Relaxed structures from a DFT study of interstitial Na at the I2 stacking fault on (0001) in AlN (P63mc)

They can include metastable forms and reference structures, such as a clean host or a free molecule. Learned potentials proposed many of the starting structures, and made any amorphous part.

A guest at one site (Al120N120Na, charge +1), relaxed in r2SCAN:
241
Lattice="9.3213 -5.3817 0 0 10.7633 0 -1.5536 -0.8969 24.9637" pbc="T T T"
N 4.661 -2.693 1.874
N 7.769 -2.693 1.874
N 0.001 -0.003 1.874
N 3.108 -0.002 1.873
N 6.216 -0.003 1.873
N 1.555 2.688 1.873
N 4.662 2.688 1.873
N 7.769 2.688 1.873
N 0.001 5.379 1.874
N 3.108 5.38 1.873
N 6.215 5.379 1.873
N 1.555 8.07 1.874
Al 6.215 -3.59 2.461
Al 1.554 -0.899 2.462
Al 4.662 -0.899 2.462
Al 7.769 -0.9 2.462
Al 0.001 1.791 2.462
Al 3.108 1.791 2.462
Al 6.215 1.791 2.461
Al 1.555 4.482 2.462
Al 4.661 4.482 2.461
Al 7.768 4.482 2.462
Al 0.001 7.173 2.461
Al 3.108 7.173 2.462
N 6.215 -3.59 4.357
N 1.554 -0.899 4.36
N 4.662 -0.899 4.359
N 7.77 -0.9 4.36
N 0.002 1.79 4.36
N 3.108 1.791 4.36
N 6.215 1.79 4.359
N 1.556 4.482 4.359
N 4.66 4.482 4.359
N 7.768 4.481 4.36
N 0.001 7.173 4.357
N 3.108 7.174 4.36
Al 4.663 -2.693 4.942
Al 7.769 -2.696 4.942
Al 0 -0.004 4.944
Al 3.108 -0.003 4.943
Al 6.217 -0.003 4.944
Al 1.555 2.688 4.943
Al 4.662 2.688 4.943
Al 7.769 2.686 4.942
Al 0.003 5.38 4.942
Al 3.108 5.38 4.944
Al 6.214 5.38 4.942
Al 1.553 8.071 4.942
N 4.665 -2.691 6.841
N 7.769 -2.699 6.841
N -0.004 -0.006 6.846
N 3.108 -0.004 6.844
N 6.22 -0.006 6.846
N 1.554 2.688 6.844
N 4.662 2.688 6.844
N 7.768 2.683 6.84
N 0.006 5.38 6.841
N 3.108 5.384 6.846
N 6.211 5.38 6.84
N 1.551 8.072 6.841
Al 6.215 -3.591 7.428
Al 1.553 -0.9 7.422
Al 4.663 -0.9 7.422
Al 7.779 -0.906 7.416
Al 0.001 1.789 7.422
Al 3.108 1.791 7.424
Al 6.216 1.789 7.422
Al 1.556 4.483 7.422
Al 4.66 4.483 7.422
Al 7.758 4.475 7.416
Al 0.001 7.172 7.428
Al 3.108 7.185 7.417
N 6.215 -3.592 9.333
N 1.547 -0.894 9.327
N 4.67 -0.894 9.327
N 7.795 -0.916 9.316
N 0.003 1.78 9.327
N 3.108 1.79 9.325
N 6.214 1.78 9.327
N 1.564 4.485 9.327
N 4.652 4.485 9.327
N 7.743 4.466 9.316
N 0.001 7.172 9.333
N 3.108 7.202 9.316
Al 4.666 -2.684 9.915
Al 7.776 -2.704 9.915
Al -0.032 -0.023 9.868
Al 3.108 -0.004 9.9
Al 6.248 -0.023 9.868
Al 1.555 2.687 9.9
Al 4.662 2.687 9.9
Al 7.762 2.677 9.915
Al 0.013 5.376 9.915
Al 3.108 5.416 9.868
Al 6.203 5.376 9.915
Al 1.55 8.08 9.915
N 4.673 -2.667 11.834
N 7.788 -2.719 11.833
N -0.107 -0.067 11.788
N 6.323 -0.067 11.788
N 3.108 -0.002 11.824
N 1.557 2.685 11.824
N 4.66 2.685 11.824
N 7.75 2.662 11.833
N 0.032 5.373 11.834
N 6.185 5.373 11.833
N 3.108 5.502 11.788
N 1.543 8.097 11.834
Al 1.367 0.785 12.349
Al 4.849 0.784 12.349
Al 3.108 3.8 12.349
Al 7.721 -4.5 12.446
Al 3.108 -1.794 12.447
Al 6.249 -1.834 12.446
Al 7.816 0.881 12.446
Al 0.005 3.581 12.447
Al 6.211 3.581 12.447
Al 1.541 6.321 12.446
Al 4.676 6.321 12.446
Al -0.032 8.93 12.446
Na 3.108 1.789 13.083
N 7.766 -4.493 14.351
N 3.108 -1.795 14.356
N 6.22 -1.799 14.351
N 1.554 0.892 14.354
N 4.662 0.892 14.354
N 7.772 0.889 14.351
N 0.004 3.582 14.356
N 3.108 3.584 14.354
N 6.212 3.582 14.356
N 1.556 6.279 14.351
N 4.66 6.279 14.351
N -0.004 8.964 14.351
Al 6.215 -3.592 14.973
Al 1.55 -0.907 14.973
Al 4.666 -0.907 14.973
Al 7.773 -0.904 14.972
Al -0.006 1.788 14.973
Al 6.223 1.788 14.973
Al 1.552 4.487 14.973
Al 4.664 4.487 14.973
Al 7.765 4.478 14.972
Al 0.001 7.171 14.973
Al 3.108 7.176 14.972
Al 3.108 1.789 15.208
N 6.215 -3.592 16.862
N 1.554 -0.897 16.868
N 4.662 -0.897 16.868
N 7.77 -0.902 16.864
N 0.004 1.788 16.868
N 6.212 1.788 16.868
N 1.558 4.479 16.868
N 4.658 4.479 16.868
N 7.768 4.48 16.864
N 0.001 7.171 16.862
N 3.108 7.173 16.864
N 3.108 1.79 17
Al 7.766 -4.49 17.471
Al 3.108 -1.798 17.474
Al 6.218 -1.8 17.471
Al 1.526 0.876 17.519
Al 4.691 0.876 17.519
Al 7.772 0.892 17.471
Al 0.001 3.584 17.474
Al 3.108 3.617 17.519
Al 6.216 3.584 17.474
Al 1.554 6.278 17.471
Al 4.662 6.278 17.471
Al -0.001 8.963 17.471
N 7.768 -4.488 19.361
N 3.108 -1.797 19.364
N 6.216 -1.798 19.361
N 1.547 0.889 19.391
N 4.67 0.889 19.391
N 7.77 0.894 19.361
N 0.002 3.584 19.364
N 3.108 3.594 19.391
N 6.215 3.584 19.364
N 1.554 6.276 19.361
N 4.662 6.276 19.361
N 0.001 8.965 19.361
Al 6.215 -3.591 19.965
Al 1.553 -0.908 19.977
Al 4.663 -0.908 19.977
Al 7.768 -0.9 19.965
Al -0.006 1.793 19.977
Al 3.108 1.79 19.975
Al 6.223 1.793 19.977
Al 1.549 4.486 19.977
Al 4.667 4.486 19.977
Al 7.769 4.482 19.965
Al 0.001 7.172 19.965
Al 3.108 7.171 19.965
N 6.215 -3.591 21.856
N 1.555 -0.903 21.863
N 4.662 -0.903 21.863
N 7.768 -0.899 21.856
N -0.002 1.792 21.863
N 3.108 1.791 21.863
N 6.218 1.792 21.863
N 1.552 4.483 21.863
N 4.665 4.483 21.863
N 7.77 4.482 21.856
N 0.001 7.173 21.856
N 3.108 7.172 21.856
Al 7.767 -4.488 22.458
Al 3.108 -1.799 22.46
Al 6.217 -1.798 22.458
Al 1.554 0.893 22.457
Al 4.663 0.893 22.457
Al 7.771 0.893 22.458
Al -0.001 3.586 22.46
Al 3.108 3.586 22.457
Al 6.217 3.586 22.46
Al 1.554 6.277 22.458
Al 4.662 6.277 22.458
Al 0 8.965 22.458
N 7.768 -4.488 24.349
N 6.216 -1.797 24.349
N 1.554 0.894 24.349
N 4.662 0.894 24.349
N 7.77 0.894 24.349
N 3.108 3.586 24.349
N 1.555 6.277 24.349
N 4.662 6.277 24.349
N 0 8.966 24.349
N 3.108 -1.797 24.35
N 0 3.585 24.35
N 6.216 3.586 24.35
Al 6.215 -3.59 24.943
Al 1.554 -0.9 24.942
Al 4.662 -0.9 24.942
Al 0.001 1.791 24.942
Al 3.108 1.791 24.942
Al 6.215 1.791 24.942
Al -1.552 4.482 24.944
Al 1.555 4.483 24.942
Al 4.662 4.482 24.942
Al 0.001 7.173 24.943
Al 3.108 7.173 24.944
Al -1.553 9.864 24.944

A guest at one site (Al120N120Na, charge +1), relaxed in r2SCAN:
241
Lattice="9.3213 -5.3817 0 0 10.7633 0 -1.5536 -0.8969 24.9637" pbc="T T T"
N 4.659 -2.687 1.867
N 7.768 -2.69 1.867
N -0.002 0.003 1.872
N 3.104 0.003 1.872
N 6.211 0.001 1.867
N 1.551 2.692 1.872
N 4.655 2.692 1.867
N 7.764 2.694 1.867
N -0.001 5.384 1.867
N 3.103 5.384 1.867
N 6.212 5.383 1.867
N 1.551 8.078 1.867
Al 6.213 -3.586 2.448
Al 7.766 -0.896 2.448
Al 6.21 1.796 2.448
Al 4.657 4.486 2.448
Al -0.002 7.179 2.448
Al 3.104 7.179 2.448
Al 1.551 -0.893 2.459
Al 4.658 -0.894 2.454
Al -0.001 1.796 2.458
Al 3.104 1.796 2.458
Al 1.551 4.487 2.454
Al 7.765 4.487 2.454
N 6.214 -3.586 4.345
N 7.767 -0.896 4.345
N 6.209 1.796 4.345
N 4.656 4.485 4.345
N -0.002 7.18 4.345
N 3.104 7.18 4.345
N 1.551 -0.892 4.364
N 4.659 -0.895 4.357
N 0 1.795 4.364
N 3.103 1.795 4.364
N 1.551 4.488 4.357
N 7.765 4.487 4.357
Al 4.66 -2.695 4.925
Al 7.763 -2.687 4.934
Al -0.005 0.001 4.942
Al 3.108 0.001 4.942
Al 6.218 0.004 4.925
Al 1.551 2.697 4.942
Al 4.66 2.694 4.934
Al 7.763 2.687 4.925
Al -0.007 5.389 4.925
Al 3.109 5.389 4.925
Al 6.205 5.385 4.925
Al 1.551 8.072 4.934
N 4.666 -2.701 6.824
N 7.763 -2.687 6.836
N 6.226 0.002 6.824
N 4.66 2.694 6.836
N 7.758 2.681 6.824
N -0.009 5.397 6.824
N 3.111 5.397 6.824
N 6.197 5.384 6.824
N 1.551 8.073 6.836
N -0.015 -0.005 6.858
N 3.117 -0.005 6.858
N 1.551 2.707 6.858
Al 6.216 -3.594 7.419
Al 1.551 -0.903 7.417
Al 4.694 -0.915 7.379
Al 7.774 -0.894 7.42
Al -0.01 1.8 7.417
Al 3.112 1.8 7.417
Al 6.208 1.788 7.419
Al 1.551 4.529 7.379
Al 4.649 4.488 7.419
Al 7.729 4.466 7.379
Al -0.008 7.185 7.419
Al 3.11 7.185 7.419
N 6.23 -3.61 9.326
N 4.766 -0.957 9.285
N 1.551 -0.89 9.325
N 7.796 -0.898 9.326
N 0.001 1.794 9.325
N 3.101 1.794 9.325
N 6.193 1.771 9.325
N 7.658 4.425 9.285
N 4.627 4.484 9.325
N 1.551 4.611 9.285
N -0.015 7.206 9.325
N 3.117 7.206 9.325
Al -0.183 -0.102 9.82
Al 3.285 -0.102 9.82
Al 1.551 2.901 9.82
Al 4.691 -2.723 9.931
Al 7.767 -2.69 9.93
Al 6.258 -0.008 9.931
Al 4.656 2.692 9.93
Al 7.732 2.658 9.931
Al -0.016 5.43 9.931
Al 3.118 5.43 9.931
Al 6.165 5.373 9.931
Al 1.551 8.078 9.93
Na 1.551 0.899 10.591
N 4.662 -2.69 11.836
N 7.765 -2.688 11.838
N -0.005 0.001 11.844
N 3.107 0.001 11.844
N 6.215 0 11.836
N 1.551 2.696 11.844
N 4.658 2.693 11.838
N 7.761 2.692 11.836
N -0.002 5.388 11.836
N 3.104 5.388 11.836
N 6.208 5.382 11.836
N 1.551 8.075 11.838
Al 7.758 -4.48 12.458
Al 3.106 -1.799 12.458
Al 6.213 -1.792 12.457
Al 4.665 0.901 12.458
Al 7.765 0.899 12.459
Al -0.008 3.595 12.458
Al 3.11 3.595 12.458
Al 6.21 3.589 12.457
Al 1.551 6.283 12.457
Al 4.658 6.281 12.459
Al -0.004 8.965 12.458
Al 1.551 0.899 12.706
N 7.768 -4.479 14.365
N 3.101 -1.791 14.365
N 6.21 -1.79 14.36
N 4.656 0.902 14.365
N 7.765 0.899 14.359
N -0.004 3.587 14.365
N 3.106 3.587 14.365
N 6.214 3.591 14.36
N 1.551 6.279 14.36
N 4.658 6.281 14.359
N 0.001 8.972 14.365
N 1.551 0.899 14.502
Al 6.208 -3.584 14.978
Al 1.551 -0.929 15.026
Al 4.658 -0.894 14.981
Al 7.762 -0.892 14.978
Al -0.032 1.813 15.027
Al 3.134 1.813 15.027
Al 6.215 1.798 14.978
Al 1.551 4.487 14.981
Al 4.661 4.489 14.978
Al 7.766 4.487 14.981
Al -0.003 7.174 14.978
Al 3.105 7.174 14.978
N 6.211 -3.585 16.869
N 1.551 -0.904 16.899
N 4.657 -0.894 16.871
N 7.765 -0.894 16.869
N -0.011 1.801 16.899
N 3.113 1.801 16.899
N 6.213 1.796 16.869
N 1.551 4.486 16.871
N 4.659 4.488 16.869
N 7.766 4.488 16.871
N -0.003 7.177 16.869
N 3.105 7.177 16.869
Al 7.758 -4.484 17.484
Al 3.11 -1.797 17.484
Al 6.212 -1.792 17.473
Al 1.551 0.899 17.481
Al 4.665 0.897 17.484
Al 7.765 0.899 17.472
Al -0.004 3.598 17.484
Al 3.106 3.598 17.484
Al 6.211 3.59 17.473
Al 1.551 6.281 17.473
Al 4.658 6.281 17.472
Al -0.008 8.967 17.484
N 7.762 -4.484 19.371
N 3.108 -1.793 19.371
N 6.213 -1.792 19.364
N 1.551 0.899 19.37
N 4.661 0.898 19.371
N 7.765 0.899 19.364
N -0.003 3.594 19.371
N 3.105 3.593 19.371
N 6.211 3.59 19.364
N 1.551 6.282 19.364
N 4.658 6.281 19.364
N -0.005 8.97 19.371
Al 6.21 -3.585 19.966
Al 1.551 -0.896 19.964
Al 4.66 -0.896 19.968
Al 7.764 -0.893 19.966
Al -0.003 1.797 19.964
Al 3.105 1.797 19.965
Al 6.213 1.797 19.966
Al 1.551 4.489 19.968
Al 4.66 4.488 19.966
Al 7.763 4.486 19.967
Al -0.003 7.176 19.966
Al 3.105 7.176 19.966
N 6.211 -3.585 21.858
N 1.551 -0.895 21.857
N 4.659 -0.895 21.859
N 7.764 -0.894 21.858
N -0.003 1.796 21.857
N 3.105 1.796 21.857
N 6.213 1.797 21.858
N 1.551 4.488 21.859
N 4.659 4.487 21.858
N 7.765 4.487 21.858
N -0.002 7.177 21.858
N 3.105 7.177 21.858
Al 1.551 0.899 22.45
Al 7.765 -4.482 22.451
Al 3.104 -1.792 22.45
Al 6.212 -1.792 22.452
Al 4.658 0.9 22.45
Al 7.765 0.899 22.452
Al -0.003 3.59 22.45
Al 3.105 3.59 22.45
Al 6.212 3.59 22.452
Al 1.551 6.281 22.452
Al 4.658 6.281 22.452
Al -0.002 8.972 22.451
N 7.766 -4.483 24.346
N 3.104 -1.791 24.345
N 6.212 -1.792 24.346
N 1.55 0.899 24.345
N 4.658 0.899 24.345
N 7.766 0.9 24.346
N -0.003 3.589 24.345
N 3.105 3.59 24.345
N 6.213 3.591 24.346
N 1.551 6.281 24.346
N 4.659 6.281 24.346
N -0.003 8.973 24.346
Al 7.766 -6.276 24.936
Al 3.105 -3.585 24.933
Al 6.213 -3.586 24.934
Al 1.551 -0.894 24.936
Al 4.658 -0.895 24.933
Al 7.766 -0.895 24.933
Al -0.002 1.796 24.936
Al 3.103 1.795 24.933
Al 6.211 1.797 24.933
Al 1.55 4.487 24.933
Al 4.658 4.487 24.933
Al -0.003 7.18 24.934
